Relaxed point defects in ZnS (P63mc)

Each is one defect in a periodic cell, named by the atoms that it adds and removes. Nearby atoms may have rearranged, and its site needn't be the most stable one. Unless it was free, the lattice is the bulk crystal's, which may come from another functional.

Li in place of one Zn atom (LiS56Zn55, charge +1), relaxed in r2SCAN:
112
Lattice="-7.6205 -6.5996 0 -9.5257 3.2998 0 -1.9051 3.2998 -24.9129" pbc="T T T"
S -9.546 -3.28 -22.586
S -15.277 0.014 -22.6
S -11.469 0.022 -22.607
S -7.644 0.01 -22.581
S -13.353 3.314 -22.612
S -9.542 3.297 -22.599
S -5.732 3.315 -22.608
Zn -15.243 2.224 -21.853
Zn -9.551 5.488 -21.851
Zn -13.368 -1.084 -21.847
Zn -9.577 -1.067 -21.843
Zn -11.456 2.219 -21.829
Zn -7.625 2.219 -21.829
Zn -3.833 2.212 -21.842
S -17.199 -1.098 -19.474
S -13.392 -1.062 -19.509
S -5.741 -1.069 -19.476
S -9.629 -1.039 -19.466
S -11.488 2.242 -19.491
S -7.642 2.247 -19.487
S -3.864 2.202 -19.504
Zn -7.695 -2.155 -19.233
Zn -11.541 -2.22 -18.702
Zn -13.357 1.11 -18.692
Zn -5.764 1.14 -18.677
Zn -9.558 1.209 -18.691
Zn -11.505 4.431 -18.678
Zn -7.64 4.439 -18.685
S -11.617 -2.236 -16.414
S -9.577 1.272 -16.401
S -15.327 -2.113 -16.344
S -13.42 1.148 -16.348
S -5.786 1.084 -16.337
S -11.498 4.483 -16.337
Li -9.847 -0.922 -15.91
Zn -13.393 -1.063 -15.618
Zn -3.9 2.237 -15.583
Zn -11.483 2.26 -15.634
Zn -7.672 2.253 -15.596
S -7.846 -2.075 -15.477
Zn -17.217 -1.178 -15.411
Zn -5.685 -1.032 -15.405
S -8.903 -1.455 -13.744
S -13.3 -1.167 -13.264
S -7.538 2.116 -13.253
S -11.349 2.196 -13.262
S -3.748 2.228 -13.24
S -17.022 -1.297 -13.115
S -5.467 -1.145 -13.113
Zn -9.381 -3.444 -12.477
Zn -7.399 -0.07 -12.487
Zn -15.184 -0.072 -12.399
Zn -3.652 0.078 -12.385
Zn -9.407 3.125 -12.355
Zn -5.674 3.244 -12.422
Zn -11.825 0.221 -12.304
S -9.49 -3.293 -10.167
S -7.614 -0.034 -10.177
S -13.323 -3.324 -10.114
S -15.197 -0.021 -10.083
S -11.394 -0.026 -10.108
S -3.755 0.004 -10.078
S -9.493 3.269 -10.063
Zn -11.417 -2.254 -9.338
Zn -15.213 -2.221 -9.291
Zn -7.591 -2.215 -9.332
Zn -13.313 1.101 -9.286
Zn -9.479 1.079 -9.305
Zn -5.71 1.066 -9.342
Zn -1.863 1.115 -9.303
S -15.222 -2.212 -6.981
S -11.415 -2.209 -7.019
S -7.606 -2.207 -7.015
S -13.316 1.095 -6.983
S -9.509 1.077 -6.995
S -5.71 1.082 -7.02
S -1.883 1.111 -6.99
Zn -11.431 -4.411 -6.224
Zn -7.599 -4.399 -6.2
Zn -13.318 -1.113 -6.209
Zn -9.513 -1.121 -6.207
Zn -5.709 -1.111 -6.21
Zn -11.411 2.201 -6.216
Zn -7.606 2.182 -6.207
S -11.429 -4.405 -3.895
S -7.615 -4.402 -3.878
S -13.33 -1.104 -3.884
S -9.52 -1.108 -3.882
S -5.714 -1.102 -3.885
S -11.424 2.196 -3.889
S -7.619 2.194 -3.883
Zn -9.523 -5.499 -3.119
Zn -15.233 -2.202 -3.113
Zn -11.427 -2.204 -3.12
Zn -7.613 -2.203 -3.106
Zn -3.806 -2.199 -3.119
Zn -9.521 1.096 -3.112
Zn -5.711 1.1 -3.116
S -9.532 -5.492 -0.79
S -15.25 -2.197 -0.784
S -11.443 -2.196 -0.792
S -7.624 -2.2 -0.78
S -3.822 -2.198 -0.789
S -9.531 1.105 -0.784
S -5.721 1.101 -0.788
Zn -7.63 -6.59 -0.019
Zn -13.344 -3.297 -0.031
Zn -9.537 -3.289 -0.033
Zn -5.719 -3.298 -0.013
Zn -11.439 0.008 -0.037
Zn -7.625 0.003 -0.028
Zn -3.813 0.006 -0.032

Li in place of one Zn atom (LiS128Zn127, charge -1), relaxed in r2SCAN:
256
Lattice="15.241 0 0 7.6205 13.1991 0 0 0 24.913" pbc="T T T"
Zn 3.8 0.004 0.014
Zn 7.621 0.002 0.005
Zn 11.445 0.008 0.015
Zn 1.92 3.309 0.034
Zn 5.717 3.303 0.006
Zn 9.527 3.304 0.005
Zn 13.327 3.309 0.035
Zn 3.815 6.598 0.003
Zn 7.621 6.597 0.002
Zn 11.43 6.597 0.005
Zn 15.242 6.585 0.013
Zn 5.719 9.904 0.007
Zn 9.524 9.901 0.007
Zn 13.332 9.898 0.01
Zn 17.153 9.901 0.009
Zn 7.622 13.188 0.037
S 3.809 0.002 2.338
S 11.434 0.003 2.339
S 1.932 3.312 2.318
S 5.729 3.305 2.332
S 9.516 3.304 2.331
S 13.315 3.31 2.319
S 3.817 6.606 2.329
S 7.622 6.602 2.33
S 11.429 6.604 2.331
S 15.246 6.594 2.337
S 5.712 9.892 2.333
S 9.534 9.891 2.332
S 13.339 9.901 2.34
S 17.147 9.899 2.339
S 7.621 13.174 2.321
S 15.243 13.198 2.336
Zn 3.79 2.225 3.087
Zn 7.621 2.202 3.106
Zn 11.454 2.229 3.088
Li 15.244 2.201 3.108
Zn 5.713 5.502 3.105
Zn 9.53 5.502 3.104
Zn 13.333 5.462 3.09
Zn 17.159 5.461 3.092
Zn 7.622 8.805 3.102
Zn 11.429 8.792 3.107
Zn 15.243 8.785 3.105
Zn 19.057 8.794 3.107
Zn 9.492 12.109 3.09
Zn 13.328 12.106 3.107
Zn 17.156 12.106 3.107
Zn 20.99 12.111 3.09
S 3.808 2.198 5.439
S 7.622 2.193 5.442
S 11.436 2.2 5.439
S 5.718 5.5 5.442
S 9.529 5.501 5.442
S 13.341 5.498 5.441
S 17.147 5.497 5.442
S 7.621 8.803 5.441
S 11.438 8.802 5.443
S 15.244 8.799 5.444
S 19.048 8.802 5.443
S 9.526 12.102 5.44
S 13.339 12.099 5.445
S 17.146 12.101 5.445
S 20.957 12.102 5.44
S 15.242 2.201 5.473
Zn 1.871 1.118 6.215
Zn 5.702 1.106 6.215
Zn 9.541 1.108 6.215
Zn 13.371 1.118 6.215
Zn 3.804 4.392 6.212
Zn 7.623 4.397 6.208
Zn 11.442 4.394 6.213
Zn 15.243 4.363 6.215
Zn 5.716 7.702 6.212
Zn 9.526 7.703 6.211
Zn 13.339 7.687 6.214
Zn 17.147 7.686 6.215
Zn 7.62 11.013 6.213
Zn 11.42 11.006 6.212
Zn 15.242 10.996 6.218
Zn 19.062 11.007 6.212
S 1.909 1.099 8.573
S 5.719 1.101 8.562
S 9.525 1.101 8.562
S 13.335 1.099 8.573
S 3.811 4.399 8.563
S 7.622 4.402 8.555
S 11.434 4.401 8.563
S 15.243 4.405 8.573
S 5.718 7.7 8.558
S 9.526 7.7 8.557
S 13.336 7.702 8.562
S 17.149 7.701 8.562
S 7.622 11.003 8.563
S 11.432 10.999 8.559
S 15.242 11 8.563
S 19.052 10.998 8.56
Zn 3.809 2.198 9.332
Zn 7.622 2.204 9.332
Zn 11.436 2.199 9.332
Zn 15.243 2.204 9.33
Zn 5.717 5.498 9.33
Zn 9.528 5.499 9.329
Zn 13.344 5.499 9.334
Zn 17.143 5.498 9.334
Zn 7.622 8.805 9.328
Zn 11.432 8.803 9.332
Zn 15.243 8.798 9.332
Zn 19.054 8.803 9.332
Zn 9.53 12.103 9.334
Zn 13.334 12.1 9.333
Zn 17.151 12.1 9.333
Zn 20.955 12.104 9.333
S 3.814 2.201 11.674
S 7.621 2.204 11.674
S 11.428 2.202 11.673
S 15.242 2.201 11.68
S 5.718 5.499 11.671
S 9.525 5.5 11.671
S 13.334 5.501 11.676
S 17.149 5.501 11.676
S 7.621 8.799 11.669
S 11.429 8.799 11.674
S 15.241 8.799 11.673
S 19.055 8.799 11.674
S 9.527 12.095 11.676
S 13.335 12.099 11.675
S 17.148 12.099 11.675
S 20.956 12.096 11.676
Zn 0.001 0.001 12.443
Zn 3.809 0.005 12.448
Zn 7.622 0.002 12.444
Zn 11.434 0.005 12.448
Zn 1.909 3.298 12.448
Zn 13.334 3.298 12.448
Zn 3.813 6.599 12.448
Zn 7.622 6.603 12.448
Zn 11.431 6.599 12.448
Zn 15.242 6.601 12.448
Zn 13.338 9.898 12.448
Zn 17.146 9.898 12.448
Zn 5.713 3.3 12.451
Zn 9.53 3.3 12.451
Zn 5.721 9.898 12.451
Zn 9.523 9.898 12.451
S 0.001 0.002 14.78
S 3.811 0 14.785
S 7.621 0 14.781
S 11.431 0.001 14.785
S 1.905 3.298 14.784
S 5.715 3.299 14.787
S 9.527 3.299 14.787
S 13.337 3.298 14.784
S 3.811 6.599 14.784
S 7.621 6.6 14.785
S 11.431 6.599 14.784
S 15.242 6.601 14.785
S 5.717 9.899 14.787
S 9.525 9.899 14.787
S 13.338 9.899 14.784
S 17.146 9.899 14.784
Zn 1.904 1.099 15.565
Zn 5.719 1.098 15.564
Zn 9.524 1.099 15.564
Zn 13.34 1.099 15.564
Zn 3.809 4.401 15.564
Zn 7.622 4.4 15.561
Zn 11.434 4.401 15.564
Zn 15.242 4.4 15.561
Zn 5.714 7.699 15.564
Zn 9.529 7.698 15.564
Zn 13.335 7.698 15.564
Zn 17.15 7.698 15.564
Zn 7.622 11.005 15.564
Zn 11.432 11 15.561
Zn 15.242 11.003 15.564
Zn 19.052 11 15.561
S 1.905 1.099 17.894
S 5.718 1.097 17.894
S 9.524 1.098 17.895
S 13.338 1.099 17.894
S 3.811 4.4 17.894
S 7.621 4.398 17.891
S 11.432 4.4 17.894
S 15.241 4.399 17.892
S 5.714 7.7 17.893
S 9.528 7.699 17.893
S 13.336 7.7 17.894
S 17.147 7.7 17.894
S 7.621 11 17.893
S 11.433 10.998 17.893
S 15.242 10.999 17.895
S 19.05 10.998 17.892
Zn 3.811 2.198 18.679
Zn 7.621 2.201 18.683
Zn 11.432 2.198 18.68
Zn 15.242 2.202 18.687
Zn 5.719 5.499 18.679
Zn 9.525 5.499 18.679
Zn 13.34 5.499 18.683
Zn 17.144 5.499 18.682
Zn 7.622 8.799 18.677
Zn 11.433 8.801 18.684
Zn 15.242 8.799 18.682
Zn 19.052 8.802 18.684
Zn 9.529 12.098 18.683
Zn 13.335 12.098 18.685
Zn 17.149 12.098 18.685
Zn 20.955 12.098 18.683
S 3.809 2.199 21.01
S 7.621 2.198 21.017
S 11.433 2.198 21.01
S 15.242 2.199 21.017
S 5.718 5.501 21.009
S 9.524 5.5 21.009
S 13.338 5.497 21.014
S 17.145 5.498 21.013
S 7.621 8.796 21.008
S 11.432 8.798 21.017
S 15.242 8.797 21.017
S 19.051 8.799 21.018
S 9.526 12.1 21.014
S 13.335 12.099 21.019
S 17.147 12.099 21.019
S 20.958 12.1 21.013
Zn 1.906 1.101 21.822
Zn 5.709 1.103 21.808
Zn 9.531 1.103 21.809
Zn 13.336 1.101 21.821
Zn 3.812 4.397 21.8
Zn 7.621 4.4 21.8
Zn 11.429 4.396 21.801
Zn 15.242 4.397 21.819
Zn 5.719 7.699 21.804
Zn 9.522 7.699 21.803
Zn 13.338 7.696 21.809
Zn 17.145 7.696 21.81
Zn 7.621 10.993 21.802
Zn 11.427 10.998 21.808
Zn 15.241 10.995 21.806
Zn 19.055 11 21.808
S 1.904 1.103 24.136
S 5.716 1.098 24.134
S 9.528 1.099 24.135
S 13.342 1.104 24.134
S 3.826 4.408 24.117
S 7.622 4.401 24.127
S 11.421 4.407 24.118
S 15.244 4.396 24.134
S 5.72 7.703 24.129
S 9.526 7.7 24.13
S 13.34 7.7 24.134
S 17.146 7.702 24.135
S 7.623 10.988 24.119
S 11.434 11.001 24.134
S 15.242 10.998 24.134
S 19.052 11.004 24.133

Li in place of one Zn atom (LiS128Zn127, atomic moments summing to 0.8 μB), relaxed in r2SCAN:
256
Lattice="15.241 0 0 7.6205 13.1991 0 0 0 24.913" pbc="T T T"
Zn 3.8 -0.001 0.012
Zn 11.443 0.005 0.014
Zn 1.915 3.303 0.027
Zn 5.714 3.299 0.008
Zn 9.526 3.301 0.006
Zn 13.324 3.304 0.029
Zn 3.811 6.596 0.003
Zn 7.619 6.593 0.004
Zn 11.428 6.594 0.004
Zn 15.241 6.584 0.013
Zn 5.717 9.903 0.008
Zn 9.522 9.899 0.008
Zn 13.331 9.896 0.01
Zn 17.151 9.899 0.009
Zn 7.62 13.185 0.032
Zn 15.241 13.197 0.004
S 7.622 -0.001 2.339
S 11.436 0.004 2.343
S 1.939 3.314 2.318
S 5.723 3.3 2.338
S 9.517 3.303 2.336
S 13.311 3.313 2.319
S 3.815 6.604 2.333
S 7.619 6.6 2.336
S 11.425 6.605 2.332
S 15.244 6.594 2.341
S 5.711 9.891 2.336
S 9.534 9.889 2.337
S 13.339 9.899 2.342
S 17.148 9.9 2.342
S 7.622 13.169 2.32
S 11.43 13.197 2.341
Zn 3.785 2.209 3.106
Zn 7.62 2.197 3.113
Zn 11.452 2.224 3.104
Li 15.235 2.191 3.117
Zn 5.71 5.498 3.114
Zn 9.529 5.501 3.113
Zn 13.326 5.464 3.1
Zn 17.151 5.462 3.104
Zn 7.62 8.803 3.11
Zn 11.429 8.791 3.113
Zn 15.241 8.785 3.111
Zn 19.052 8.793 3.114
Zn 9.491 12.104 3.102
Zn 13.328 12.101 3.114
Zn 17.154 12.104 3.113
Zn 20.987 12.109 3.102
S 3.807 2.196 5.447
S 7.622 2.193 5.446
S 11.438 2.198 5.446
S 5.716 5.499 5.447
S 9.529 5.501 5.447
S 13.341 5.501 5.445
S 17.145 5.499 5.446
S 7.621 8.801 5.445
S 11.438 8.802 5.447
S 15.245 8.802 5.445
S 19.048 8.803 5.446
S 9.529 12.103 5.446
S 13.34 12.099 5.447
S 17.149 12.102 5.446
S 20.958 12.105 5.444
S 15.244 2.202 5.472
Zn 1.867 1.114 6.233
Zn 5.703 1.102 6.228
Zn 9.538 1.105 6.228
Zn 13.372 1.117 6.233
Zn 3.801 4.391 6.223
Zn 7.622 4.397 6.221
Zn 11.441 4.394 6.224
Zn 15.238 4.363 6.227
Zn 5.715 7.701 6.224
Zn 9.526 7.702 6.223
Zn 13.339 7.689 6.226
Zn 17.143 7.689 6.228
Zn 7.621 11.008 6.222
Zn 11.422 11.003 6.224
Zn 15.242 10.995 6.23
Zn 19.06 11.005 6.225
S 1.912 1.095 8.582
S 5.719 1.1 8.568
S 9.526 1.101 8.568
S 13.331 1.096 8.581
S 3.81 4.399 8.567
S 7.622 4.402 8.56
S 11.433 4.401 8.568
S 15.243 4.408 8.579
S 5.718 7.698 8.563
S 9.526 7.699 8.563
S 13.336 7.702 8.567
S 17.15 7.701 8.568
S 7.622 11.002 8.566
S 11.432 10.998 8.565
S 15.243 11 8.568
S 19.053 10.999 8.565
Zn 3.811 2.2 9.35
Zn 7.623 2.206 9.347
Zn 11.435 2.202 9.349
Zn 15.244 2.205 9.34
Zn 5.718 5.497 9.346
Zn 9.527 5.498 9.346
Zn 7.623 8.803 9.343
Zn 11.432 8.803 9.347
Zn 15.244 8.799 9.344
Zn 19.055 8.803 9.347
Zn 13.334 12.099 9.347
Zn 17.153 12.1 9.347
Zn 13.344 5.5 9.352
Zn 17.144 5.499 9.352
Zn 9.531 12.1 9.352
Zn 20.957 12.1 9.352
S 3.812 2.201 11.683
S 7.621 2.202 11.682
S 11.429 2.201 11.683
S 15.241 2.201 11.681
S 5.716 5.498 11.68
S 9.524 5.499 11.68
S 13.335 5.499 11.685
S 17.147 5.499 11.685
S 7.62 8.798 11.677
S 11.428 8.799 11.682
S 15.241 8.798 11.679
S 19.053 8.799 11.682
S 9.526 12.096 11.686
S 13.335 12.098 11.682
S 17.147 12.098 11.682
S 20.956 12.096 11.686
Zn 0.001 0.002 12.456
Zn 3.81 0.004 12.462
Zn 7.621 0.001 12.455
Zn 11.432 0.004 12.461
Zn 1.907 3.297 12.461
Zn 5.713 3.299 12.463
Zn 9.529 3.299 12.463
Zn 13.336 3.298 12.461
Zn 3.812 6.599 12.458
Zn 7.621 6.603 12.461
Zn 11.431 6.599 12.458
Zn 15.242 6.602 12.461
Zn 5.72 9.898 12.463
Zn 9.523 9.897 12.463
Zn 13.339 9.897 12.459
Zn 17.145 9.897 12.459
S 0 0 14.79
S 3.811 -0.001 14.794
S 11.43 -0.001 14.793
S 1.905 3.298 14.794
S 5.715 3.298 14.795
S 9.526 3.299 14.795
S 13.336 3.297 14.794
S 3.81 6.598 14.791
S 7.62 6.599 14.793
S 11.43 6.598 14.791
S 15.241 6.6 14.794
S 5.716 9.898 14.795
S 9.525 9.898 14.795
S 13.337 9.898 14.792
S 17.145 9.898 14.792
S 15.241 13.198 14.789
Zn 1.903 1.098 15.57
Zn 5.719 1.098 15.57
Zn 9.524 1.098 15.57
Zn 13.339 1.098 15.57
Zn 3.809 4.401 15.57
Zn 7.621 4.399 15.567
Zn 11.433 4.401 15.57
Zn 15.241 4.399 15.567
Zn 5.713 7.698 15.57
Zn 9.529 7.698 15.57
Zn 13.334 7.698 15.569
Zn 17.149 7.698 15.569
Zn 7.621 11.002 15.569
Zn 11.432 10.998 15.567
Zn 15.241 11.001 15.57
Zn 19.051 10.999 15.567
S 1.904 1.097 17.902
S 5.718 1.096 17.902
S 9.523 1.096 17.902
S 13.337 1.097 17.902
S 3.81 4.399 17.902
S 7.62 4.396 17.899
S 11.43 4.399 17.902
S 15.241 4.398 17.9
S 5.713 7.698 17.901
S 9.527 7.698 17.901
S 13.335 7.699 17.901
S 17.147 7.699 17.902
S 7.62 10.998 17.901
S 11.432 10.997 17.9
S 15.241 10.998 17.903
S 19.049 10.997 17.9
Zn 3.811 2.197 18.68
Zn 7.621 2.2 18.686
Zn 11.431 2.197 18.681
Zn 15.241 2.201 18.686
Zn 5.719 5.498 18.681
Zn 9.523 5.498 18.681
Zn 13.339 5.498 18.683
Zn 17.144 5.498 18.683
Zn 7.621 8.797 18.679
Zn 11.432 8.8 18.685
Zn 15.241 8.798 18.683
Zn 19.051 8.801 18.686
Zn 9.529 12.096 18.683
Zn 13.334 12.096 18.687
Zn 17.149 12.097 18.687
Zn 20.954 12.097 18.684
S 3.809 2.197 21.016
S 7.62 2.196 21.025
S 11.431 2.196 21.016
S 15.241 2.196 21.021
S 5.716 5.499 21.018
S 9.522 5.498 21.017
S 13.337 5.496 21.019
S 17.144 5.497 21.019
S 7.62 8.794 21.015
S 11.43 8.796 21.025
S 15.241 8.795 21.023
S 19.051 8.797 21.025
S 9.526 12.098 21.019
S 13.334 12.097 21.026
S 17.146 12.097 21.026
S 20.956 12.098 21.02
Zn 1.905 1.098 21.815
Zn 5.708 1.1 21.808
Zn 9.53 1.101 21.808
Zn 13.334 1.099 21.816
Zn 3.81 4.395 21.795
Zn 7.619 4.397 21.801
Zn 11.428 4.395 21.796
Zn 15.24 4.394 21.813
Zn 5.718 7.698 21.804
Zn 9.521 7.697 21.803
Zn 13.337 7.694 21.808
Zn 17.143 7.695 21.808
Zn 7.62 10.992 21.798
Zn 11.426 10.996 21.808
Zn 15.24 10.993 21.805
Zn 19.053 10.998 21.808
S 1.904 1.099 24.136
S 5.715 1.097 24.139
S 9.528 1.097 24.14
S 13.34 1.101 24.135
S 3.823 4.405 24.121
S 7.619 4.397 24.134
S 11.42 4.404 24.12
S 15.243 4.395 24.136
S 5.718 7.7 24.136
S 9.522 7.697 24.136
S 13.339 7.697 24.139
S 17.145 7.7 24.14
S 7.621 10.986 24.121
S 11.432 10.997 24.139
S 15.242 10.995 24.139
S 19.052 11.002 24.139

Co in place of one Zn atom (CoS56Zn55, charge +1, atomic moments summing to 3.5 μB), relaxed in r2SCAN:
112
Lattice="-7.6205 -6.5996 0 -9.5257 3.2998 0 -1.9051 3.2998 -24.9129" pbc="T T T"
S -15.223 -0.001 -22.587
S -11.381 -0.017 -22.574
S -7.663 -0.008 -22.566
S -13.344 3.299 -22.58
S -9.542 3.304 -22.586
S -5.72 3.298 -22.588
S -9.524 -3.253 -22.546
Zn -13.329 -1.109 -21.79
Co -9.521 -1.093 -21.8
Zn -15.246 2.195 -21.793
Zn -11.438 2.206 -21.784
Zn -7.632 2.217 -21.794
Zn -3.819 2.201 -21.791
Zn -9.503 5.501 -21.794
S -17.148 -1.097 -19.469
S -13.338 -1.092 -19.465
S -9.522 -1.116 -19.518
S -15.243 2.209 -19.469
S -11.436 2.204 -19.461
S -7.619 2.2 -19.468
S -3.806 2.207 -19.469
Zn -11.443 -2.193 -18.68
Zn -7.609 -2.201 -18.68
Zn -13.338 1.108 -18.674
Zn -9.525 1.103 -18.695
Zn -5.71 1.106 -18.68
Zn -11.431 4.406 -18.675
Zn -7.621 4.405 -18.678
S -11.427 -2.19 -16.354
S -7.625 -2.191 -16.353
S -9.526 1.098 -16.365
S -5.715 1.11 -16.351
S -15.241 -2.193 -16.35
S -13.339 1.106 -16.344
S -11.429 4.405 -16.346
Zn -17.146 -1.095 -15.567
Zn -13.338 -1.095 -15.563
Zn -9.526 -1.094 -15.56
Zn -5.721 -1.091 -15.566
Zn -11.43 2.2 -15.569
Zn -7.622 2.204 -15.573
Zn -3.808 2.204 -15.568
S -17.146 -1.094 -13.239
S -13.336 -1.099 -13.236
S -9.528 -1.095 -13.236
S -5.718 -1.095 -13.237
S -11.428 2.203 -13.241
S -7.621 2.201 -13.245
S -3.808 2.202 -13.241
Zn -9.527 -3.298 -12.458
Zn -15.243 0.004 -12.454
Zn -11.436 0.004 -12.455
Zn -7.623 0.004 -12.453
Zn -3.809 -0.001 -12.458
Zn -9.523 3.303 -12.462
Zn -5.715 3.297 -12.46
S -13.335 -3.301 -10.128
S -9.525 -3.3 -10.128
S -15.244 0.001 -10.124
S -11.432 0 -10.124
S -7.621 0 -10.122
S -3.808 -0.001 -10.127
S -9.523 3.299 -10.13
Zn -15.24 -2.203 -9.347
Zn -11.43 -2.2 -9.347
Zn -7.625 -2.199 -9.339
Zn -13.339 1.099 -9.344
Zn -9.527 1.101 -9.343
Zn -5.712 1.096 -9.345
Zn -1.901 1.098 -9.349
S -15.239 -2.205 -7.014
S -11.428 -2.204 -7.013
S -7.621 -2.201 -7.008
S -13.336 1.096 -7.011
S -9.526 1.096 -7.009
S -5.711 1.096 -7.012
S -1.903 1.093 -7.015
Zn -11.425 -4.404 -6.229
Zn -7.62 -4.407 -6.232
Zn -13.335 -1.105 -6.231
Zn -9.528 -1.103 -6.221
Zn -5.717 -1.104 -6.227
Zn -11.432 2.194 -6.223
Zn -7.617 2.192 -6.229
S -11.42 -4.405 -3.889
S -7.613 -4.405 -3.893
S -13.332 -1.108 -3.892
S -9.527 -1.104 -3.883
S -5.712 -1.107 -3.887
S -11.431 2.187 -3.883
S -7.618 2.189 -3.89
Zn -9.513 -5.51 -3.117
Zn -15.231 -2.208 -3.122
Zn -11.428 -2.206 -3.107
Zn -7.618 -2.201 -3.121
Zn -3.814 -2.211 -3.109
Zn -9.524 1.099 -3.106
Zn -5.706 1.098 -3.115
S -9.52 -5.51 -0.777
S -15.233 -2.208 -0.782
S -11.417 -2.208 -0.768
S -7.612 -2.199 -0.778
S -3.813 -2.208 -0.772
S -9.528 1.107 -0.764
S -5.713 1.095 -0.782
Zn -7.61 -6.59 -0.001
Zn -13.328 -3.304 -0.009
Zn -9.509 -3.306 -0.011
Zn -5.715 -3.31 -0.01
Zn -11.427 -0.003 -0.006
Zn -7.616 0.002 -0.009
Zn -3.809 -0.002 -0.014

Co in place of one Zn atom (CoS56Zn55, charge +3, atomic moments summing to 1.9 μB), loosely relaxed in r2SCAN:
112
Lattice="-7.6205 -6.5996 0 -9.5257 3.2998 0 -1.9051 3.2998 -24.9129" pbc="T T T"
Zn -9.525 -3.299 -24.903
S -9.516 -3.242 -22.562
S -15.222 0.003 -22.58
S -11.39 -0.025 -22.571
S -7.65 -0.015 -22.575
S -13.345 3.303 -22.579
S -9.536 3.299 -22.576
S -5.709 3.29 -22.583
Zn -13.329 -1.114 -21.794
Co -9.512 -1.079 -21.81
Zn -15.245 2.195 -21.792
Zn -11.439 2.194 -21.796
Zn -7.629 2.202 -21.801
Zn -3.797 2.205 -21.798
Zn -9.514 5.504 -21.81
S -17.14 -1.093 -19.485
S -13.331 -1.089 -19.47
S -9.51 -1.096 -19.531
S -15.239 2.212 -19.469
S -11.424 2.213 -19.471
S -7.616 2.21 -19.476
S -3.797 2.219 -19.475
Zn -11.426 -2.182 -18.698
Zn -7.61 -2.201 -18.697
Zn -13.328 1.112 -18.684
Zn -9.521 1.101 -18.709
Zn -5.704 1.114 -18.688
Zn -11.421 4.414 -18.681
Zn -7.62 4.408 -18.678
S -11.417 -2.18 -16.364
S -7.614 -2.18 -16.36
S -13.329 1.117 -16.354
S -9.512 1.113 -16.37
S -5.699 1.118 -16.358
S -15.226 -2.186 -16.348
S -11.416 4.409 -16.348
Zn -17.134 -1.084 -15.572
Zn -13.323 -1.08 -15.567
Zn -9.516 -1.08 -15.564
Zn -5.709 -1.08 -15.571
Zn -11.416 2.204 -15.57
Zn -7.608 2.208 -15.573
Zn -3.792 2.217 -15.575
S -17.14 -1.093 -13.242
S -13.331 -1.096 -13.236
S -9.522 -1.093 -13.239
S -5.715 -1.093 -13.239
S -11.421 2.203 -13.24
S -7.617 2.203 -13.242
S -3.801 2.206 -13.243
Zn -13.329 -3.299 -12.458
Zn -9.518 -3.293 -12.455
Zn -15.237 0.009 -12.455
Zn -3.801 0.003 -12.464
Zn -9.516 3.306 -12.459
Zn -11.428 0.007 -12.45
Zn -7.616 0.008 -12.45
S -13.341 -3.306 -10.128
S -9.53 -3.302 -10.122
S -15.247 -0.003 -10.125
S -11.441 -0.002 -10.121
S -7.626 0 -10.119
S -3.815 0 -10.13
S -9.531 3.297 -10.127
Zn -15.243 -2.204 -9.343
Zn -11.436 -2.202 -9.342
Zn -7.624 -2.199 -9.336
Zn -13.345 1.104 -9.341
Zn -9.534 1.101 -9.339
Zn -5.715 1.098 -9.335
Zn -1.907 1.098 -9.34
S -15.25 -2.213 -7.012
S -11.443 -2.205 -7.011
S -7.641 -2.207 -7.008
S -13.346 1.093 -7.01
S -9.537 1.092 -7.011
S -5.726 1.09 -7.006
S -1.916 1.087 -7.009
Zn -11.436 -4.405 -6.225
Zn -7.629 -4.41 -6.227
Zn -13.347 -1.107 -6.219
Zn -9.541 -1.102 -6.214
Zn -5.729 -1.108 -6.228
Zn -11.443 2.19 -6.216
Zn -7.631 2.19 -6.218
S -11.433 -4.418 -3.891
S -7.626 -4.421 -3.891
S -13.333 -1.118 -3.881
S -9.526 -1.109 -3.88
S -5.722 -1.109 -3.893
S -11.452 2.183 -3.882
S -7.626 2.182 -3.883
Zn -9.529 -5.519 -3.107
Zn -15.241 -2.217 -3.11
Zn -11.424 -2.219 -3.105
Zn -7.623 -2.218 -3.118
Zn -3.831 -2.219 -3.098
Zn -9.537 1.094 -3.105
Zn -5.718 1.087 -3.101
S -9.524 -5.509 -0.772
S -15.24 -2.214 -0.777
S -11.42 -2.209 -0.768
S -7.622 -2.206 -0.782
S -3.814 -2.217 -0.76
S -9.52 1.102 -0.772
S -5.716 1.094 -0.773
Zn -13.327 -3.306 -0.001
Zn -9.512 -3.313 0
Zn -5.728 -3.315 -0.017
Zn -11.419 -0.006 0
Zn -7.617 -0.007 0.001
Zn -3.811 -0.008 -0.006
